Relaxed point defects in ZrNi4Co (F-43m)

Each is one defect in a periodic cell, named by the atoms that it adds and removes. Nearby atoms may have rearranged, and its site needn't be the most stable one. Unless it was free, the lattice is the bulk crystal's, which may come from another functional.

One Zr vacancy (Co8Ni32Zr7, net moment 25.5 μB), relaxed in r2SCAN:
47
Lattice="6.6721 0 -6.6721 -6.6721 -6.6721 0 0 6.6721 -6.6721" pbc="T T T"
Zr 3.313 3.323 -13.331
Co 1.483 1.566 -11.756
Co 5.048 5.089 -11.761
Ni 0.782 -0.797 -10.895
Ni -0.868 0.819 -10.858
Ni 4.155 2.509 -10.84
Ni 2.507 4.163 -10.835
Zr 3.307 0.027 -10.027
Zr 6.643 3.341 -10.013
Zr 3.313 6.659 -9.995
Ni -0.837 -0.823 -9.178
Ni 0.811 0.837 -9.205
Ni 2.508 2.509 -9.181
Ni 4.155 4.167 -9.181
Co -1.631 1.682 -8.355
Co 1.65 -1.659 -8.34
Co 5.068 1.552 -8.224
Co 1.483 5.084 -8.239
Ni -0.818 -2.543 -7.507
Ni -2.552 -0.799 -7.499
Ni 4.143 -0.827 -7.497
Ni 2.483 0.828 -7.501
Ni 0.811 2.533 -7.51
Ni -0.868 4.186 -7.491
Ni 0.854 -4.296 -7.437
Zr -0.009 0.001 -6.673
Zr 3.307 3.355 -6.7
Ni 6.494 -0.03 -6.642
Ni -4.349 -0.653 -6.02
Ni -0.846 -4.211 -5.855
Ni -2.552 0.827 -5.874
Ni 0.782 4.222 -5.876
Ni 0.815 -2.539 -5.836
Ni 2.484 -0.834 -5.839
Ni 4.143 0.825 -5.845
Ni -0.837 2.506 -5.849
Co -1.666 -1.666 -5.007
Co 1.65 1.668 -5.014
Ni -2.55 -4.157 -4.167
Ni -4.175 -2.453 -4.219
Ni 0.815 -0.837 -4.133
Ni -0.818 0.834 -4.13
Zr -0.013 -3.333 -3.339
Ni -4.218 -4.155 -2.517
Ni -2.55 -2.506 -2.516
Ni -0.846 -0.817 -2.462
Ni 0.854 0.765 -2.376

One Co vacancy (Co7Ni32Zr8, net moment 20.4 μB), relaxed in r2SCAN:
47
Lattice="6.6721 0 -6.6721 -6.6721 -6.6721 0 0 6.6721 -6.6721" pbc="T T T"
Zr 0.021 0.021 -13.323
Zr 3.315 3.315 -13.323
Co 5.004 5.004 -11.699
Ni 0.816 -0.847 -10.824
Ni -0.847 0.816 -10.824
Ni 4.183 2.52 -10.824
Ni 2.52 4.183 -10.824
Zr 3.315 0.021 -10.03
Zr 0.021 3.315 -10.03
Ni -0.828 -0.828 -9.18
Ni 0.816 0.816 -9.161
Ni 2.52 2.52 -9.161
Ni 4.164 4.164 -9.18
Co 1.691 -1.668 -8.34
Co 5.004 1.645 -8.34
Co -1.668 1.691 -8.34
Co 1.645 5.004 -8.34
Ni 0.816 -4.152 -7.519
Ni -0.828 -2.508 -7.5
Ni -2.508 -0.828 -7.5
Ni 4.165 -0.829 -7.501
Ni -4.152 0.816 -7.519
Ni 2.511 0.825 -7.503
Ni 0.825 2.511 -7.503
Ni -0.829 4.165 -7.501
Zr 0.001 0.001 -6.671
Zr 3.335 3.335 -6.671
Ni -0.847 -4.152 -5.856
Ni 0.816 -2.489 -5.856
Ni -4.152 -0.847 -5.856
Ni -2.489 0.816 -5.856
Ni 2.511 -0.831 -5.847
Ni 4.167 0.825 -5.847
Ni -0.831 2.511 -5.847
Ni 0.825 4.167 -5.847
Co -1.668 -1.668 -4.981
Co 1.668 1.668 -5.004
Ni -2.505 -4.161 -4.161
Ni -4.161 -2.505 -4.161
Ni 0.825 -0.831 -4.161
Ni -0.831 0.825 -4.161
Zr 3.335 0.001 -3.337
Zr 0.001 3.335 -3.337
Ni -4.161 -4.161 -2.505
Ni -2.507 -2.507 -2.507
Ni -0.829 -0.829 -2.507
Ni 0.825 0.825 -2.505

One Ni vacancy (Co8Ni31Zr8, net moment 22 μB), relaxed in r2SCAN:
47
Lattice="6.6721 0 -6.6721 -6.6721 -6.6721 0 0 6.6721 -6.6721" pbc="T T T"
Zr 0.004 0.004 -13.34
Co 1.67 1.67 -11.674
Co 5.011 5.011 -11.711
Ni 0.82 -0.832 -10.834
Ni -0.832 0.82 -10.834
Ni 4.177 2.549 -10.795
Ni 2.549 4.177 -10.795
Zr 6.669 3.338 -10.006
Zr 3.338 6.669 -10.006
Ni -0.846 -0.846 -9.179
Ni 0.831 0.831 -9.188
Ni 2.549 2.549 -9.167
Co 1.675 -1.671 -8.344
Co 5.011 1.633 -8.333
Co -1.671 1.675 -8.344
Co 1.633 5.011 -8.333
Ni 0.82 -4.162 -7.504
Ni -0.846 -2.507 -7.518
Ni -2.507 -0.846 -7.518
Ni 4.159 -0.829 -7.501
Ni -4.162 0.82 -7.504
Ni 2.514 0.831 -7.501
Ni 0.831 2.514 -7.501
Ni -0.829 4.159 -7.501
Zr 0.004 0.004 -6.668
Zr 3.338 3.338 -6.675
Ni -0.832 -4.162 -5.852
Ni -4.162 -0.832 -5.852
Ni 0.831 -2.515 -5.841
Ni 2.514 -0.829 -5.841
Ni -2.515 0.831 -5.841
Ni 4.16 0.826 -5.846
Ni -0.829 2.514 -5.841
Ni 0.826 4.16 -5.846
Co -1.671 -1.671 -4.998
Co 1.673 1.673 -4.999
Ni -2.512 -4.167 -4.167
Ni -4.167 -2.512 -4.167
Ni 0.831 -0.829 -4.158
Ni -0.829 0.831 -4.158
Zr -0.003 -3.332 -3.332
Zr -3.332 -0.003 -3.332
Ni -4.167 -4.167 -2.512
Ni -2.513 -2.513 -2.513
Ni -0.829 -0.829 -2.513
Ni 0.826 0.826 -2.512
Zr -3.332 -3.332 -0.003
